Relaxed point defects in Ag3Mo2O8 (P-1)

Each is one defect in a periodic cell, named by the atoms that it adds and removes. Nearby atoms may have rearranged, and its site needn't be the most stable one. Unless it was free, the lattice is the bulk crystal's, which may come from another functional.

One O vacancy (Ag24Mo16O63), relaxed in r2SCAN:
103
Lattice="-7.4841 5.1238 -4.4447 10.5931 5.8402 -0.0003 27.846 4.4049 -8.8908" pbc="T T T"
Mo 20.456 10.808 -12.256
Mo 27.117 10.9 -12.133
O 23.948 8.944 -11.435
Ag 23.529 12.275 -11.354
O 18.903 11.086 -11.345
Ag 30.269 12.288 -11.276
O 17.171 8.852 -11.182
O 25.577 11.204 -11.217
O 19.978 8.83 -10.885
O 26.717 8.963 -10.933
O 21.662 11.066 -10.912
O 28.39 11.12 -10.87
Ag 22.12 7.872 -10.787
Ag 15.419 7.746 -10.439
Mo 25.148 9.147 -10.071
Mo 18.462 9.215 -9.966
O 24.975 7.611 -9.278
O 31.408 7.357 -9.225
O 23.86 10.328 -9.098
O 37.387 10.471 -9.145
O 17.304 10.573 -9.093
O 11.586 7.609 -8.95
O 21.346 6.852 -8.883
O 18.311 7.869 -8.869
O 31.574 10.016 -8.886
Ag 28.484 10.214 -8.896
Ag 21.752 10.329 -8.91
Ag 15.127 10.427 -8.932
Ag 35.062 10.117 -8.801
O 28.147 7.121 -8.749
O 8.119 7.237 -8.672
O 12.931 10.217 -8.666
O 19.636 10.377 -8.732
O 26.159 10.134 -8.632
O 14.539 7.014 -8.54
Mo 11.743 11.491 -7.764
Mo 14.392 5.502 -7.687
Mo 21.101 5.614 -7.691
Mo 18.464 11.64 -7.745
Ag 17.335 6.833 -7.18
Ag 24.326 6.918 -7.243
O 21.842 9.394 -6.98
O 15.305 9.615 -6.996
O 19.585 6.032 -6.902
O 6.318 6.093 -6.854
Ag 4.236 7.146 -6.923
O 10.199 11.794 -6.858
O 12.829 5.714 -6.819
O 8.561 9.547 -6.781
O 28.696 9.489 -6.842
Ag 10.997 7.145 -6.722
O 22.473 5.871 -6.578
O 2.376 5.99 -6.459
Ag 19.922 8.41 -6.459
Ag 26.755 8.405 -6.456
O 24.607 9.315 -6.511
O 18.069 9.688 -6.536
O 20.81 3.739 -6.365
O 9.086 6.009 -6.393
Ag 13.483 8.506 -6.391
O 11.338 9.552 -6.365
O 15.622 5.757 -6.337
Ag 6.742 8.468 -6.1
Mo 16.517 9.878 -5.659
Mo 12.458 3.776 -5.633
Mo 19.223 3.912 -5.46
Mo 9.79 9.906 -5.481
O 16.383 8.384 -4.795
O 4.671 5.217 -4.689
O 22.808 8.169 -4.712
O 11.33 5.048 -4.629
O 18.046 5.182 -4.571
O -1.932 5.41 -4.604
O 2.911 8.466 -4.562
Ag 2.516 5.18 -4.501
Ag -4.081 5.278 -4.509
O 12.743 7.532 -4.488
Ag 15.85 4.959 -4.394
Ag 9.19 5.137 -4.448
O 9.596 8.551 -4.405
O 13.668 4.825 -4.275
O -6.212 5.103 -4.275
O 7.01 5.126 -4.266
O 0.395 5.223 -4.265
O 19.38 7.762 -4.324
O -0.571 7.94 -4.191
O 5.874 7.817 -4.091
Mo 12.557 6.188 -3.401
Mo 5.759 6.285 -3.292
Ag 15.611 7.506 -2.905
O 2.545 4.173 -2.58
O 9.377 4.41 -2.456
O 11.016 6.592 -2.522
Ag 8.769 7.519 -2.5
O 4.163 6.325 -2.435
Ag 0.6 3.079 -2.14
O 5.414 4.042 -2.089
O 13.806 6.543 -2.125
O 12.158 4.37 -2.016
Ag 7.609 3.226 -1.861
O 6.878 6.466 -1.892
Mo 3.837 4.32 -1.358
Mo 10.602 4.735 -1.124
